Relaxed structures: Fm-3m Rb2Te(111) on R-3m Th3N4(0001)

3 cells of Rb2Te(111) on 7 of Th3N4(0001), with [11-2] along [41-50]; the film is strained by −1.5% and −1.5% in the plane and +1.2% along its normal. The learned potential PET-MAD placed the film on the substrate, for up to three pairs of terminations. DFT then relaxed up to 6 Å on each side of the interface, with the rest of the substrate held and the rest of the film rigid, and the same atoms of each slab alone.

The interface (56 N, 24 Rb, 12 Te and 42 Th atoms), relaxed in r2SCAN+rVV10:
134
Lattice="-1.936 10.0598 0 -7.744 -6.7065 0 0 0 50.4" pbc="T T F"
N -7.761 -2.251 7.372
N -3.889 -2.251 7.372
N -5.825 1.102 7.372
N -1.953 1.102 7.372
N -7.761 4.456 7.372
N -3.889 4.456 7.372
N -1.953 7.809 7.372
Th -7.761 -4.488 7.943
Th -5.825 -1.134 7.943
Th -1.953 -1.134 7.943
Th -7.761 2.219 7.943
Th -3.889 2.219 7.943
Th -5.825 5.572 7.943
Th -1.953 5.572 7.943
N -5.803 -3.355 9.765
N -7.739 -0.002 9.765
N -3.867 -0.002 9.765
N -9.675 3.352 9.765
N -5.803 3.352 9.765
N -1.931 3.352 9.765
N -3.867 6.705 9.765
Th -7.758 -2.248 10.975
Th -3.887 -2.248 10.975
Th -5.822 1.105 10.975
Th -1.95 1.105 10.975
Th -7.758 4.459 10.975
Th -3.886 4.458 10.975
Th -1.95 7.812 10.975
N -7.744 -4.471 12.159
N -5.808 -1.118 12.159
N -1.936 -1.118 12.159
N -7.744 2.236 12.159
N -3.872 2.236 12.159
N -5.808 5.589 12.159
N -1.936 5.589 12.159
Th -5.808 -3.353 14.002
Th -7.744 0 14.002
Th -3.872 0 14.002
Th 0 0 14.002
Th -5.808 3.353 14.002
Th -1.936 3.353 14.002
Th -3.872 6.707 14.002
N -7.744 -2.235 14.578
N -3.872 -2.235 14.578
N -5.808 1.118 14.578
N -1.936 1.118 14.578
N -7.744 4.471 14.578
N -3.872 4.471 14.578
N -1.936 7.824 14.578
N -5.808 -3.353 16.454
N -7.744 0 16.454
N -3.872 0 16.454
N 0 0 16.454
N -5.808 3.353 16.454
N -1.936 3.353 16.454
N -3.872 6.707 16.454
Th -7.744 -2.235 17.029
Th -3.872 -2.235 17.029
Th -5.808 1.118 17.029
Th -1.936 1.118 17.029
Th -7.744 4.471 17.029
Th -3.872 4.471 17.029
Th -1.936 7.824 17.029
N -7.744 -4.471 18.873
N -5.808 -1.118 18.873
N -1.936 -1.118 18.873
N -7.744 2.236 18.873
N -3.872 2.236 18.873
N -5.808 5.589 18.873
N -1.936 5.589 18.873
Th -5.833 -3.377 20.019
Th -7.75 0.035 20.023
Th -3.837 -0.012 20.026
Th -5.802 3.353 20.089
Th -1.941 3.357 20.084
Th -3.872 6.701 20.085
Th -1.936 10.058 20.155
N -3.873 4.474 21.137
N -3.918 -2.27 21.257
N -7.745 -2.181 21.256
N -5.753 1.092 21.251
N -1.949 1.087 21.273
N -7.778 4.508 21.277
N -1.895 7.825 21.279
Th -5.808 -1.119 22.866
Th -3.886 2.173 22.98
Th -5.857 5.636 22.977
Th -1.871 5.609 22.981
Th -7.767 -4.433 23.228
Th -1.961 -1.164 23.276
Th -7.701 2.24 23.263
N -5.749 3.413 23.485
N -2.013 3.376 23.49
N -3.851 6.619 23.511
N -5.817 -3.296 23.641
N -7.688 -0.021 23.646
N -3.922 -0.032 23.642
N -0.004 0.004 23.803
Rb -3.881 4.52 26.033
Rb -5.836 -1.069 26.191
Rb -0.016 0.068 26.698
Te -2.587 -2.164 27.01
Te -6.487 2.289 27.016
Te -0.664 3.405 27.058
Rb -5.131 -4.375 28.226
Rb -3.304 1.195 28.236
Rb -1.306 6.711 28.236
Rb -2.601 -2.175 30.682
Rb -6.473 2.296 30.682
Rb -0.665 3.414 30.682
Te -5.182 -4.409 31.947
Te -3.246 1.18 31.947
Te -1.31 6.769 31.947
Rb -5.827 -1.055 33.212
Rb -0.019 0.063 33.212
Rb -3.891 4.534 33.212
Rb -5.183 -4.41 35.643
Rb -3.246 1.178 35.643
Rb -1.31 6.767 35.643
Te -5.827 -1.055 36.908
Te -0.019 0.062 36.908
Te -3.891 4.533 36.908
Rb -2.601 -2.173 38.173
Rb -6.473 2.298 38.173
Rb -0.665 3.416 38.173
Rb -5.823 -1.05 40.585
Rb -0.015 0.068 40.585
Rb -3.887 4.539 40.585
Te -2.601 -2.167 41.892
Te -6.473 2.304 41.892
Te -0.665 3.421 41.892
Rb -5.181 -4.403 43.128
Rb -3.245 1.186 43.128
Rb -1.31 6.775 43.128

The strained slab of Fm-3m Rb2Te(111) alone (24 Rb and 12 Te atoms), relaxed in r2SCAN+rVV10:
36
Lattice="-1.936 10.0598 0 -7.744 -6.7065 0 0 0 30.72" pbc="T T F"
Rb -5.843 -1.052 6.657
Rb -0.033 0.067 6.653
Rb -3.907 4.536 6.66
Te -2.613 -2.166 7.916
Te -6.492 2.302 7.916
Te -0.679 3.417 7.915
Rb -5.199 -4.411 9.221
Rb -3.252 1.184 9.22
Rb -1.326 6.778 9.222
Rb -2.61 -2.168 11.621
Rb -6.482 2.303 11.621
Rb -0.674 3.42 11.621
Te -5.191 -4.402 12.886
Te -3.255 1.187 12.886
Te -1.319 6.775 12.886
Rb -5.837 -1.049 14.151
Rb -0.028 0.069 14.151
Rb -3.9 4.54 14.151
Rb -5.191 -4.404 16.582
Rb -3.256 1.185 16.582
Rb -1.32 6.774 16.582
Te -5.837 -1.049 17.848
Te -0.029 0.069 17.848
Te -3.901 4.54 17.848
Rb -2.61 -2.167 19.113
Rb -6.482 2.305 19.113
Rb -0.674 3.422 19.113
Rb -5.832 -1.043 21.525
Rb -0.024 0.074 21.525
Rb -3.896 4.545 21.525
Te -2.61 -2.161 22.832
Te -6.482 2.31 22.832
Te -0.674 3.428 22.832
Rb -5.191 -4.396 24.067
Rb -3.254 1.193 24.067
Rb -1.318 6.781 24.067
